Relaxed structures from a DFT study of La on Al's site in a stack of amorphous Al2O3 between TiN(001) electrodes with 5.2 more O per nm²

They can include metastable forms and reference structures, such as a clean host or a free molecule. Learned potentials proposed many of the starting structures, and made any amorphous part.

A periodic cell (Al67LaN65O114Ti65), relaxed in r2SCAN:
312
Lattice="10.79 0 0 0 10.79 0 0.1492 -0.0123 27.499" pbc="T T T"
Ti 8.819 4.167 0.034
N 0.966 0.554 0.141
N 5.144 1.329 0.146
N 9.306 2.187 0.131
N 2.664 2.991 0.146
N 6.795 3.833 0.133
N 0.168 4.62 0.106
Ti 2.308 5.039 0.077
N 4.317 5.483 0.086
N 8.48 6.363 0.115
Ti 10.618 6.862 0.091
Ti 8.061 8.496 0.073
N 7.62 10.473 0.137
N 1.831 7.171 0.237
N 5.934 7.967 0.189
N 10.113 8.853 0.186
N 3.488 9.626 0.204
N 8.871 4.246 2.134
N 9.703 0.113 2.201
Ti 0.978 0.549 2.237
N 3.068 0.928 2.209
Ti 5.141 1.353 2.209
N 7.212 1.76 2.188
Ti 9.296 2.147 2.216
N 0.582 2.588 2.185
Ti 2.683 2.984 2.226
N 4.726 3.413 2.216
Ti 6.767 3.807 2.212
Ti 0.176 4.618 2.199
N 2.244 5.069 2.187
Ti 4.323 5.479 2.241
N 6.383 5.909 2.158
Ti 8.45 6.336 2.199
N 10.541 6.746 2.189
N 3.896 7.566 2.225
Ti 5.922 7.992 2.22
N 8.037 8.414 2.18
N 1.409 9.249 2.226
Ti 3.486 9.651 2.241
N 5.552 10.064 2.206
Ti 7.622 10.5 2.233
Ti 1.858 7.172 2.26
Ti 10.126 8.874 2.265
Ti 9.704 0.112 4.335
N 0.989 0.517 4.332
N 5.146 1.346 4.331
Ti 7.218 1.762 4.326
N 9.291 2.175 4.326
N 2.656 3.003 4.334
Ti 4.733 3.414 4.344
N 6.799 3.833 4.321
Ti 8.879 4.253 4.302
N 0.162 4.666 4.321
Ti 2.237 5.075 4.313
N 4.312 5.49 4.346
Ti 6.386 5.904 4.318
N 8.46 6.327 4.316
Ti 10.531 6.739 4.301
N 5.968 7.986 4.329
Ti 8.042 8.402 4.307
Ti 1.404 9.234 4.341
N 3.479 9.645 4.338
Ti 5.555 10.065 4.349
N 7.633 10.482 4.337
Ti 3.07 0.928 4.356
Ti 0.578 2.591 4.353
N 1.82 7.156 4.351
Ti 3.893 7.57 4.372
N 10.119 8.822 4.353
Ti 0.975 0.497 6.435
Ti 5.163 1.353 6.44
Ti 9.289 2.161 6.442
Ti 2.667 3.004 6.444
Ti 6.802 3.824 6.436
Ti 0.162 4.685 6.432
Ti 8.491 6.346 6.419
Ti 5.998 8 6.424
Ti 3.477 9.642 6.426
Ti 7.649 10.482 6.446
N 9.708 0.101 6.47
N 3.07 0.927 6.488
N 7.226 1.758 6.463
N 0.582 2.595 6.492
N 4.731 3.418 6.484
N 8.884 4.253 6.465
N 2.23 5.079 6.484
Ti 4.3 5.479 6.464
N 6.392 5.912 6.46
N 10.523 6.744 6.455
Ti 1.771 7.158 6.458
N 3.896 7.567 6.499
N 8.046 8.406 6.485
Ti 10.104 8.817 6.463
N 1.397 9.228 6.476
N 5.56 10.064 6.479
N 1.016 0.514 8.49
N 5.142 1.352 8.507
N 9.315 2.18 8.501
N 2.66 2.987 8.501
N 6.817 3.832 8.477
N 0.167 4.692 8.535
N 4.309 5.484 8.527
N 8.444 6.344 8.505
N 1.778 7.141 8.482
N 5.987 8.008 8.481
N 10.086 8.817 8.537
N 3.486 9.631 8.502
N 7.641 10.461 8.521
Ti 6.455 5.927 8.648
Ti 3.916 7.619 8.639
Ti 3.067 0.897 8.668
Ti 0.629 2.565 8.669
Ti 8.89 4.228 8.688
Ti 2.161 5.114 8.736
Ti 5.554 10.056 8.721
Ti 7.224 1.752 8.824
Ti 4.727 3.372 8.815
Ti 7.992 8.464 8.822
Ti 1.399 9.208 8.8
Ti 9.753 0.119 8.886
Ti 10.431 6.781 8.963
O 6.187 5.92 10.445
O 7.172 1.714 10.539
O 8.925 4.203 10.53
O 2.468 5.208 10.538
O 3.872 7.328 10.526
O 1.517 8.999 10.52
O 9.971 0.18 10.582
O 3.116 0.883 10.574
O 0.704 2.583 10.602
O 4.706 3.645 10.603
O 5.524 9.968 10.553
O 10.114 6.922 10.707
Al 4.383 5.56 10.762
O 7.878 8.554 10.783
Al 10.134 3.326 11.457
Al 2.597 8.094 11.539
Al 4.359 0.096 11.695
Al 2.106 1.883 11.711
Al 9.263 8.044 11.783
Al 6.805 9.626 11.926
Al 1.803 5.019 12.244
La 7.321 4.963 12.205
Al 7.236 1.448 12.302
O 2.654 3.458 12.323
O 3.561 9.355 12.341
Al 10.066 0.099 12.391
O 8.22 10.665 12.44
O 9.056 2.303 12.453
O 0.092 4.537 12.49
O 4.76 5.265 12.543
Al 4.492 3.34 12.643
O 1.965 6.792 12.56
O 10.404 9.119 12.586
O 5.891 0.248 12.656
O 1.008 0.907 12.695
O 3.897 1.483 12.82
O 6.333 2.962 12.832
O 6.04 8.479 13.195
O 8.555 7.613 13.395
Al 4.388 8.731 13.766
Al 9.301 2.422 14.207
Al 10.463 8.331 14.174
O 10.017 0.562 14.252
O 8.881 4.265 14.3
O 1.859 4.959 14.304
Al 10.764 4.652 14.364
Al 4.787 5.604 14.444
Al 1.964 6.839 14.447
O 3.829 7.157 14.394
O 1.481 8.607 14.436
Al 0.958 1.225 14.49
O 4.326 3.86 14.488
O 6.605 5.997 14.469
O 10.674 6.548 14.461
Al 7.138 7.947 14.494
Al 4.068 1.023 14.568
O 0.169 2.841 14.631
O 2.576 1.919 14.856
O 3.855 10.043 14.884
O 8.017 1.595 15.071
Al 2.703 3.618 15.137
O 7.41 9.67 15.277
Al 7.847 5.122 15.433
Al 8.843 10.687 15.407
O 9.852 9.059 15.671
Al 2.301 9.538 15.652
O 1.314 0.15 15.901
O 5.177 1.477 15.875
Al 6.719 2.253 15.967
O 1.533 6.795 16.22
O 6.141 7.878 16.153
O 6.93 3.948 16.301
O 8.691 6.36 16.346
Al 10.545 6.455 16.293
O 10.641 4.704 16.352
O 4.433 5.557 16.442
O 2.313 3.699 16.908
Al 6.891 9.32 16.941
O 8.896 0.087 17.245
Al 5.494 6.667 17.216
O 2.808 8.791 17.198
O 10.805 1.944 17.549
Al 0.592 3.616 17.483
Al 9.802 9.23 17.48
Al 1.325 0.678 17.648
O 6.912 1.878 17.726
Al 3.588 4.652 17.749
O 3.254 0.882 17.805
Al 5.068 1.388 17.796
Al 1.733 7.411 17.825
O 10.524 7.465 17.843
O 5.625 10.174 17.884
Al 8.292 6.742 18.042
O 8.133 8.509 17.953
O 0.563 9.873 18.038
O 6.771 5.829 18.132
O 4.829 3.358 18.163
Al 6.844 3.789 18.167
Al 4.142 9.221 18.225
Al 9.019 1.644 18.273
O 8.71 3.495 18.361
O 2.436 5.873 18.467
O 4.757 7.576 18.523
O 0.383 3.953 19.288
O 9.211 6.139 19.475
O 1.469 0.718 19.553
Al 3.204 1.02 19.611
O 1.447 7.81 19.628
O 5.028 1.227 19.708
Al 9.452 4.374 19.682
Al 0.932 9.794 19.796
O 3.729 9.888 19.814
O 6.6 3.776 19.909
O 4.35 5.293 19.887
Al 10.46 7.409 19.931
O 9.204 1.206 20.031
O 9.994 9.188 20.076
O 3.064 2.77 20.181
Al 4.819 3.442 20.157
Al 2.777 6.267 20.179
Al 5.272 6.899 20.167
Al 5.633 10.318 20.297
O 6.205 8.534 20.413
Al 1.521 3.471 20.616
Al 8.833 10.327 21.024
O 3.743 7.477 21.107
O 7.098 0.163 21.21
O 1.836 5.142 21.183
O 8.896 3.86 21.289
O 6.582 6.205 21.279
O 1.657 9.768 21.425
Al 6.919 4.371 21.54
Al 3.375 9.174 21.64
Al 9.639 2.109 21.654
O 10.64 6.854 21.661
O 0.553 2.677 21.846
Al 6.997 7.855 21.835
O 5.34 3.467 21.935
O 8.51 8.702 22.046
O 4.87 10.129 21.953
O 9.911 0.319 22.244
Al 0.939 5.754 22.542
Al 6.031 0.414 22.719
Al 0.674 10.437 22.76
Al 9.76 7.796 22.902
O 7.296 4.625 23.285
O 9.037 2.444 23.401
O 2.753 3.538 23.444
O 1.637 0.932 23.516
O 4.719 1.389 23.457
Al 4.497 3.335 23.549
O 6.417 7.748 23.518
O 0.248 8.862 23.515
O 3.027 9.442 23.485
Al 1.241 2.723 23.624
O 0.133 4.569 23.613
O 2.01 6.715 23.562
Al 9.011 4.313 23.682
O 9.001 6.454 23.737
O 4.692 5.302 23.8
O 7.338 10.635 23.816
Al 3.3 0.385 24
Al 6.297 5.954 23.975
Al 1.856 8.353 24.261
Al 8.527 1.084 24.459
Al 3.243 5.86 24.565
Al 6.951 9.055 24.652
O 0.691 2.879 25.439
O 4.863 3.33 25.406
O 9.722 0.26 25.462
O 9.201 4.528 25.532
Al 0.337 4.765 25.516
Al 8.75 6.483 25.53
O 3.725 7.326 25.496
O 7.442 1.834 25.611
O 6.908 6.025 25.622
O 8.234 8.302 25.62
O 5.659 9.724 25.611
O 3.243 0.775 25.677
O 2.139 5.092 25.696
O 10.633 6.562 25.752
O 1.567 9.127 25.758
Ti 4.888 3.373 27.117
Ti 9.856 0.113 27.221
Ti 7.33 1.729 27.34
Ti 0.748 2.519 27.277
Ti 3.976 7.555 27.253
Ti 3.235 0.919 27.388
Ti 5.647 10.008 27.351
Ti 6.472 5.915 27.474
Ti 1.556 9.273 27.473

A periodic cell (Al67LaN65O114Ti65), relaxed in r2SCAN:
312
Lattice="10.79 0 0 0 10.79 0 0.1492 -0.0123 27.499" pbc="T T T"
Ti 8.804 4.163 0.04
N 0.957 0.556 0.143
N 5.136 1.326 0.147
N 9.295 2.186 0.134
N 2.655 2.989 0.15
N 6.784 3.834 0.135
N 0.151 4.616 0.115
Ti 2.293 5.04 0.077
N 4.298 5.502 0.064
N 8.47 6.364 0.116
Ti 10.606 6.86 0.096
Ti 8.059 8.499 0.072
N 7.608 10.471 0.134
N 1.823 7.172 0.23
N 5.916 7.962 0.179
N 10.104 8.853 0.187
N 3.478 9.614 0.196
N 8.859 4.244 2.135
N 9.693 0.111 2.2
Ti 0.97 0.547 2.238
N 3.059 0.925 2.207
Ti 5.131 1.348 2.208
N 7.201 1.758 2.188
Ti 9.286 2.144 2.218
N 0.572 2.586 2.185
Ti 2.674 2.984 2.226
N 4.715 3.414 2.21
Ti 6.754 3.807 2.21
Ti 0.164 4.616 2.2
N 2.233 5.069 2.188
Ti 4.311 5.488 2.24
N 6.37 5.91 2.154
Ti 8.437 6.337 2.197
N 10.531 6.745 2.191
N 3.885 7.564 2.233
Ti 5.905 7.989 2.213
N 8.026 8.413 2.179
N 1.399 9.247 2.228
Ti 3.476 9.64 2.234
N 5.541 10.06 2.202
Ti 7.611 10.496 2.232
Ti 1.852 7.172 2.261
Ti 10.118 8.873 2.266
Ti 9.695 0.108 4.334
N 0.98 0.514 4.332
N 5.137 1.343 4.329
Ti 7.208 1.759 4.325
N 9.282 2.172 4.326
N 2.647 3.001 4.333
Ti 4.724 3.412 4.341
N 6.789 3.831 4.319
Ti 8.868 4.251 4.301
N 0.152 4.664 4.321
Ti 2.228 5.072 4.313
N 4.302 5.488 4.343
Ti 6.377 5.902 4.316
N 8.45 6.324 4.316
Ti 10.521 6.737 4.3
N 5.958 7.983 4.326
Ti 8.032 8.399 4.305
Ti 1.396 9.231 4.341
N 3.47 9.642 4.336
Ti 5.545 10.062 4.347
N 7.623 10.479 4.335
Ti 3.063 0.925 4.354
Ti 0.569 2.589 4.353
N 1.811 7.153 4.351
Ti 3.884 7.568 4.375
N 10.11 8.82 4.353
Ti 0.967 0.494 6.434
Ti 5.156 1.35 6.438
Ti 9.28 2.157 6.441
Ti 2.659 3 6.442
Ti 6.794 3.82 6.434
Ti 0.153 4.681 6.432
Ti 8.483 6.343 6.418
Ti 5.991 7.997 6.423
Ti 3.47 9.639 6.426
Ti 7.641 10.479 6.445
N 9.7 0.098 6.469
N 3.062 0.923 6.485
N 7.218 1.755 6.462
N 0.573 2.591 6.491
N 4.723 3.414 6.481
N 8.875 4.249 6.465
N 2.222 5.076 6.484
Ti 4.292 5.475 6.463
N 6.383 5.909 6.458
N 10.514 6.741 6.455
Ti 1.762 7.155 6.458
N 3.888 7.564 6.499
N 8.038 8.403 6.483
Ti 10.095 8.814 6.462
N 1.389 9.225 6.476
N 5.552 10.061 6.478
N 1.008 0.511 8.488
N 5.135 1.348 8.505
N 9.307 2.176 8.501
N 2.653 2.983 8.499
N 6.809 3.828 8.477
N 0.16 4.688 8.535
N 4.302 5.479 8.525
N 8.436 6.34 8.505
N 1.77 7.137 8.482
N 5.98 8.004 8.479
N 10.078 8.813 8.535
N 3.479 9.627 8.501
N 7.634 10.456 8.52
Ti 6.447 5.922 8.646
Ti 3.908 7.616 8.636
Ti 3.06 0.893 8.665
Ti 0.621 2.56 8.667
Ti 8.882 4.223 8.687
Ti 2.154 5.109 8.734
Ti 5.548 10.052 8.719
Ti 7.217 1.748 8.825
Ti 4.72 3.367 8.812
Ti 7.986 8.46 8.824
Ti 1.392 9.205 8.798
Ti 9.746 0.114 8.883
Ti 10.426 6.777 8.962
O 6.181 5.915 10.441
O 7.168 1.704 10.541
O 8.915 4.192 10.53
O 2.464 5.202 10.537
O 3.867 7.324 10.523
O 1.511 8.997 10.518
O 9.964 0.172 10.58
O 3.11 0.874 10.569
O 0.701 2.576 10.6
O 4.698 3.637 10.602
O 5.526 9.966 10.553
O 10.112 6.917 10.706
Al 4.378 5.556 10.759
O 7.878 8.547 10.785
Al 10.128 3.317 11.454
Al 2.593 8.091 11.534
Al 4.36 0.09 11.688
Al 2.104 1.875 11.708
Al 9.265 8.039 11.786
Al 6.805 9.619 11.929
Al 1.794 5.017 12.238
La 7.32 4.967 12.202
Al 7.234 1.441 12.303
O 2.645 3.452 12.328
O 3.561 9.35 12.336
Al 10.062 0.096 12.389
O 8.217 10.658 12.442
O 9.065 2.284 12.455
O 0.082 4.533 12.483
O 4.761 5.259 12.538
Al 4.494 3.334 12.63
O 1.958 6.792 12.554
O 10.405 9.116 12.591
O 5.887 0.238 12.666
O 1.005 0.894 12.689
O 3.901 1.482 12.801
O 6.337 2.957 12.83
O 6.044 8.468 13.195
O 8.557 7.603 13.395
Al 4.389 8.719 13.758
Al 9.311 2.41 14.21
Al 10.471 8.331 14.18
O 10.022 0.55 14.257
O 8.886 4.253 14.298
O 1.85 4.957 14.283
Al 10.758 4.649 14.355
Al 4.788 5.594 14.442
Al 1.967 6.831 14.443
O 3.829 7.147 14.382
O 1.488 8.598 14.449
Al 4.087 1.005 14.548
Al 0.963 1.199 14.487
O 4.315 3.85 14.476
O 6.61 5.985 14.464
O 10.68 6.548 14.463
Al 7.141 7.935 14.495
O 0.186 2.831 14.627
O 2.584 1.883 14.833
O 3.866 10.029 14.879
O 8.028 1.585 15.08
Al 2.678 3.587 15.074
O 7.42 9.657 15.281
Al 7.853 5.113 15.431
Al 8.851 10.677 15.418
O 9.863 9.055 15.681
Al 2.319 9.525 15.661
O 1.326 0.134 15.906
O 5.18 1.468 15.865
Al 6.722 2.242 15.964
O 1.551 6.762 16.224
O 6.151 7.859 16.159
O 6.936 3.936 16.294
O 10.633 4.696 16.341
O 8.699 6.356 16.337
Al 10.555 6.449 16.292
O 4.451 5.557 16.413
O 2.299 3.68 16.851
Al 6.901 9.301 16.943
Al 5.507 6.649 17.227
O 2.831 8.766 17.203
O 8.905 0.077 17.259
O 10.817 1.924 17.54
Al 0.589 3.597 17.454
Al 9.821 9.221 17.493
Al 1.347 0.669 17.65
O 6.894 1.874 17.723
Al 3.577 4.62 17.662
O 3.259 0.892 17.806
Al 5.075 1.366 17.792
Al 1.763 7.377 17.829
O 10.548 7.458 17.839
O 5.63 10.156 17.871
Al 8.3 6.726 18.035
O 8.147 8.494 17.956
O 6.789 5.802 18.119
O 0.585 9.867 18.051
O 4.819 3.387 18.172
Al 6.849 3.777 18.164
Al 4.163 9.19 18.239
Al 9.055 1.626 18.285
O 8.718 3.465 18.356
O 2.504 5.842 18.467
O 4.789 7.553 18.549
O 0.393 3.933 19.259
O 9.23 6.119 19.455
O 1.485 0.727 19.559
Al 3.225 1.016 19.617
O 1.469 7.765 19.631
O 5.048 1.21 19.692
Al 9.463 4.355 19.669
Al 0.943 9.805 19.811
O 3.742 9.881 19.812
O 6.613 3.78 19.907
Al 10.474 7.396 19.923
O 9.244 1.194 20.045
O 4.38 5.309 20.009
O 10.01 9.177 20.072
O 3.089 2.764 20.202
Al 4.823 3.486 20.168
Al 2.801 6.259 20.196
Al 5.286 6.904 20.219
Al 5.654 10.324 20.306
O 6.223 8.541 20.442
Al 1.53 3.459 20.585
Al 8.87 10.323 21.049
O 3.753 7.493 21.126
O 7.125 0.167 21.22
O 1.819 5.127 21.158
O 8.923 3.843 21.282
O 6.633 6.21 21.297
O 1.678 9.767 21.43
Al 6.95 4.364 21.538
Al 3.391 9.182 21.649
Al 9.684 2.095 21.668
O 10.616 6.846 21.651
Al 7.048 7.86 21.846
O 0.594 2.689 21.857
O 5.375 3.444 21.943
O 4.87 10.172 21.952
O 8.549 8.721 22.075
O 9.972 0.305 22.26
Al 0.904 5.735 22.508
Al 6.048 0.44 22.716
Al 0.733 10.404 22.811
Al 9.806 7.808 22.93
O 7.319 4.615 23.286
O 9.049 2.43 23.399
O 1.696 0.959 23.507
O 4.735 1.41 23.478
O 2.782 3.669 23.537
O 2.003 6.652 23.51
O 6.43 7.76 23.515
O 0.328 8.82 23.545
O 3.058 9.437 23.495
Al 1.28 2.749 23.638
Al 4.55 3.34 23.563
O 10.916 4.556 23.615
Al 9.02 4.29 23.691
O 9.005 6.468 23.743
O 4.738 5.294 23.794
O 7.339 10.645 23.824
Al 3.336 0.373 24.012
Al 6.327 5.963 23.959
Al 2.006 8.257 24.335
Al 8.535 1.082 24.467
Al 3.182 5.675 24.458
Al 6.953 9.063 24.651
O 0.691 2.872 25.44
O 4.87 3.334 25.422
O 3.56 7.298 25.4
O 9.725 0.255 25.468
O 9.194 4.521 25.535
Al 0.314 4.759 25.528
Al 8.748 6.49 25.53
O 7.445 1.839 25.611
O 6.909 6.031 25.617
O 8.231 8.309 25.625
O 5.639 9.706 25.603
O 3.252 0.775 25.684
O 2.104 5.08 25.717
O 10.625 6.558 25.761
O 1.574 9.148 25.756
Ti 4.881 3.377 27.132
Ti 9.847 0.113 27.228
Ti 3.925 7.538 27.164
Ti 7.318 1.724 27.339
Ti 0.739 2.516 27.282
Ti 5.629 9.992 27.349
Ti 3.228 0.923 27.394
Ti 6.457 5.931 27.466
Ti 1.541 9.278 27.465

A periodic cell (Al67LaN65O114Ti65), relaxed in r2SCAN:
312
Lattice="10.79 0 0 0 10.79 0 0.1492 -0.0123 27.499" pbc="T T T"
Ti 8.799 4.173 0.044
N 0.952 0.565 0.145
N 5.13 1.335 0.148
N 9.29 2.195 0.135
N 6.778 3.843 0.137
N 0.145 4.625 0.116
Ti 2.287 5.049 0.079
N 4.292 5.512 0.065
N 8.465 6.372 0.117
Ti 10.6 6.868 0.097
Ti 8.054 8.507 0.075
N 7.601 10.48 0.135
N 2.648 2.998 0.151
N 1.818 7.18 0.232
N 5.91 7.971 0.179
N 10.099 8.861 0.188
N 3.472 9.622 0.198
N 8.853 4.253 2.137
N 9.687 0.12 2.201
Ti 0.964 0.556 2.24
N 3.053 0.934 2.208
Ti 5.125 1.357 2.209
N 7.195 1.767 2.189
Ti 9.28 2.154 2.219
N 0.566 2.595 2.187
Ti 2.667 2.993 2.228
N 4.708 3.423 2.211
Ti 6.748 3.816 2.211
Ti 0.158 4.625 2.202
N 2.227 5.078 2.189
Ti 4.305 5.497 2.241
N 6.364 5.919 2.155
Ti 8.431 6.346 2.199
N 10.525 6.754 2.192
N 3.879 7.573 2.235
Ti 5.899 7.998 2.214
N 8.02 8.422 2.179
N 1.393 9.256 2.229
Ti 3.47 9.649 2.235
N 5.535 10.069 2.203
Ti 7.605 10.505 2.232
Ti 1.846 7.181 2.262
Ti 10.112 8.882 2.267
Ti 9.688 0.117 4.335
N 0.974 0.523 4.334
N 5.131 1.352 4.331
Ti 7.202 1.769 4.326
N 9.275 2.181 4.328
N 2.641 3.01 4.334
Ti 4.718 3.421 4.342
N 6.783 3.84 4.321
Ti 8.861 4.26 4.301
N 0.146 4.673 4.323
Ti 2.221 5.081 4.315
N 4.296 5.497 4.344
Ti 6.37 5.911 4.317
N 8.444 6.333 4.317
Ti 10.515 6.746 4.302
N 5.952 7.992 4.327
Ti 8.026 8.409 4.303
Ti 1.389 9.241 4.342
N 3.463 9.651 4.337
Ti 5.54 10.071 4.349
N 7.617 10.489 4.336
Ti 3.056 0.934 4.356
Ti 0.562 2.598 4.354
N 1.804 7.163 4.352
Ti 3.877 7.577 4.377
N 10.104 8.829 4.353
Ti 0.959 0.503 6.436
Ti 5.149 1.36 6.44
Ti 9.274 2.167 6.444
Ti 2.651 3.009 6.444
Ti 6.789 3.829 6.437
Ti 0.144 4.688 6.434
Ti 8.476 6.352 6.42
Ti 5.986 8.007 6.425
Ti 3.462 9.648 6.427
Ti 7.635 10.488 6.447
N 9.693 0.107 6.47
N 3.055 0.932 6.486
N 7.211 1.764 6.463
N 0.566 2.6 6.494
N 4.716 3.423 6.483
N 8.869 4.258 6.467
N 2.215 5.085 6.486
Ti 4.286 5.484 6.464
N 6.377 5.918 6.458
N 10.507 6.75 6.458
Ti 1.755 7.165 6.458
N 3.882 7.574 6.5
N 8.032 8.412 6.479
Ti 10.088 8.824 6.463
N 1.382 9.235 6.477
N 5.546 10.07 6.48
N 1 0.519 8.491
N 5.129 1.358 8.507
N 9.3 2.183 8.507
N 2.645 2.993 8.5
N 6.802 3.836 8.479
N 0.153 4.695 8.537
N 4.294 5.487 8.524
N 8.429 6.349 8.507
N 1.764 7.148 8.483
N 5.976 8.016 8.48
N 10.072 8.823 8.533
N 3.471 9.636 8.505
N 7.627 10.467 8.52
Ti 6.441 5.933 8.643
Ti 3.9 7.626 8.631
Ti 3.051 0.901 8.665
Ti 0.614 2.571 8.674
Ti 8.873 4.231 8.701
Ti 2.148 5.118 8.732
Ti 5.543 10.061 8.717
Ti 7.21 1.756 8.832
Ti 4.713 3.377 8.813
Ti 7.983 8.473 8.841
Ti 1.383 9.213 8.806
Ti 9.74 0.121 8.889
Ti 10.423 6.784 8.951
O 6.169 5.929 10.437
O 7.159 1.708 10.547
O 8.904 4.197 10.54
O 2.457 5.216 10.537
O 3.864 7.336 10.52
O 1.489 9.005 10.531
O 9.958 0.157 10.588
O 3.096 0.88 10.563
O 0.694 2.587 10.606
O 4.682 3.647 10.604
O 5.525 9.986 10.557
O 10.118 6.919 10.695
Al 4.372 5.567 10.759
O 7.886 8.578 10.777
Al 10.122 3.329 11.461
Al 2.594 8.104 11.526
Al 4.352 0.103 11.681
Al 2.102 1.884 11.715
Al 9.233 7.977 11.806
Al 6.793 9.637 11.934
Al 1.785 5.036 12.233
La 7.334 5.066 12.222
Al 7.216 1.467 12.313
O 2.629 3.469 12.339
O 3.55 9.367 12.335
Al 10.029 0.11 12.394
O 9.092 2.267 12.463
O 0.072 4.556 12.485
O 4.753 5.274 12.539
O 8.193 10.679 12.455
Al 4.5 3.355 12.617
O 1.96 6.812 12.559
O 5.867 0.255 12.686
O 1.004 0.883 12.686
O 10.303 9.095 12.661
O 3.893 1.506 12.776
O 6.342 2.984 12.84
O 8.37 7.352 13.229
O 6.021 8.486 13.188
Al 4.377 8.733 13.756
Al 9.325 2.413 14.216
Al 10.639 8.414 14.234
O 10.037 0.546 14.267
O 8.893 4.252 14.307
O 1.84 4.98 14.288
Al 10.753 4.675 14.352
O 10.672 6.618 14.447
Al 2.005 6.838 14.446
O 3.842 7.149 14.385
O 1.598 8.638 14.443
Al 4.123 1.025 14.52
Al 0.976 1.197 14.482
O 4.295 3.846 14.47
Al 4.773 5.581 14.452
O 6.573 5.958 14.501
Al 7.113 7.872 14.455
O 0.208 2.842 14.626
O 2.6 1.869 14.821
O 3.907 10.053 14.884
Al 2.651 3.577 15.049
O 8.043 1.575 15.084
O 7.472 9.594 15.249
Al 7.85 5.106 15.437
Al 8.864 10.664 15.415
O 9.914 9.056 15.698
Al 2.382 9.568 15.693
O 1.335 0.139 15.911
O 5.196 1.477 15.861
Al 6.74 2.238 15.966
O 6.126 7.856 16.144
O 1.539 6.802 16.214
O 6.941 3.927 16.299
O 10.634 4.729 16.325
O 8.689 6.37 16.324
Al 10.54 6.488 16.278
O 4.436 5.555 16.41
O 2.281 3.676 16.833
Al 6.901 9.282 16.909
Al 5.499 6.644 17.22
O 2.852 8.768 17.216
O 8.9 0.068 17.254
Al 0.568 3.607 17.438
O 10.799 1.931 17.53
Al 9.82 9.226 17.516
Al 3.565 4.608 17.644
Al 1.34 0.685 17.652
O 6.91 1.869 17.728
O 3.26 0.899 17.8
Al 5.085 1.349 17.782
Al 1.765 7.383 17.83
O 10.541 7.462 17.847
O 5.632 10.157 17.829
O 8.139 8.491 17.946
Al 8.295 6.725 18.029
O 6.788 5.796 18.103
O 0.594 9.873 18.052
O 4.819 3.394 18.171
Al 6.842 3.785 18.164
Al 4.187 9.185 18.249
Al 9.023 1.63 18.278
O 8.715 3.476 18.351
O 2.509 5.843 18.457
O 4.803 7.549 18.555
O 0.391 3.939 19.248
O 9.222 6.122 19.454
O 1.486 0.741 19.556
Al 3.231 1.023 19.609
O 1.469 7.762 19.63
O 5.056 1.204 19.681
Al 9.461 4.359 19.667
Al 0.94 9.819 19.811
O 3.752 9.886 19.814
O 6.61 3.788 19.907
Al 10.471 7.398 19.918
O 9.233 1.197 20.039
O 4.377 5.319 20.026
O 10.004 9.184 20.055
O 3.092 2.77 20.199
Al 4.819 3.505 20.169
Al 2.797 6.265 20.192
Al 5.282 6.91 20.231
Al 5.652 10.335 20.329
O 6.218 8.555 20.453
Al 1.528 3.463 20.575
Al 8.866 10.331 21.047
O 3.747 7.502 21.128
O 7.123 0.178 21.235
O 1.811 5.132 21.151
O 8.919 3.845 21.279
O 6.636 6.218 21.297
O 1.677 9.774 21.425
Al 6.951 4.369 21.539
O 10.612 6.854 21.647
Al 9.682 2.1 21.665
Al 3.388 9.189 21.653
Al 7.051 7.867 21.85
O 0.592 2.698 21.851
O 5.374 3.45 21.944
O 4.863 10.186 21.966
O 8.552 8.73 22.07
O 9.977 0.311 22.249
Al 0.899 5.74 22.503
Al 6.046 0.452 22.732
Al 0.735 10.411 22.811
Al 9.806 7.816 22.929
O 7.318 4.622 23.287
O 9.047 2.433 23.399
O 1.695 0.971 23.503
O 4.732 1.422 23.486
O 2.779 3.685 23.538
O 1.998 6.657 23.506
O 6.43 7.768 23.516
O 0.327 8.827 23.544
O 3.048 9.446 23.497
Al 1.276 2.76 23.636
Al 4.548 3.35 23.565
O 10.912 4.562 23.613
Al 9.017 4.292 23.696
O 9.002 6.481 23.742
O 4.736 5.303 23.792
O 7.338 10.651 23.833
Al 3.332 0.382 24.015
Al 6.326 5.971 23.96
Al 2.005 8.259 24.34
Al 8.532 1.091 24.475
Al 3.175 5.673 24.453
Al 6.948 9.07 24.657
O 0.687 2.881 25.439
O 4.864 3.347 25.424
O 3.55 7.305 25.397
O 9.724 0.264 25.471
O 9.191 4.529 25.535
Al 0.309 4.768 25.529
Al 8.744 6.499 25.53
O 7.441 1.852 25.612
O 6.906 6.04 25.617
O 8.228 8.317 25.628
O 5.631 9.713 25.603
O 3.245 0.783 25.686
O 2.098 5.088 25.718
O 10.621 6.566 25.761
O 1.569 9.156 25.756
Ti 4.875 3.387 27.135
Ti 9.842 0.122 27.232
Ti 3.918 7.546 27.162
Ti 7.312 1.734 27.342
Ti 0.733 2.525 27.283
Ti 5.623 10 27.35
Ti 3.223 0.932 27.396
Ti 6.451 5.94 27.467
Ti 1.535 9.287 27.466
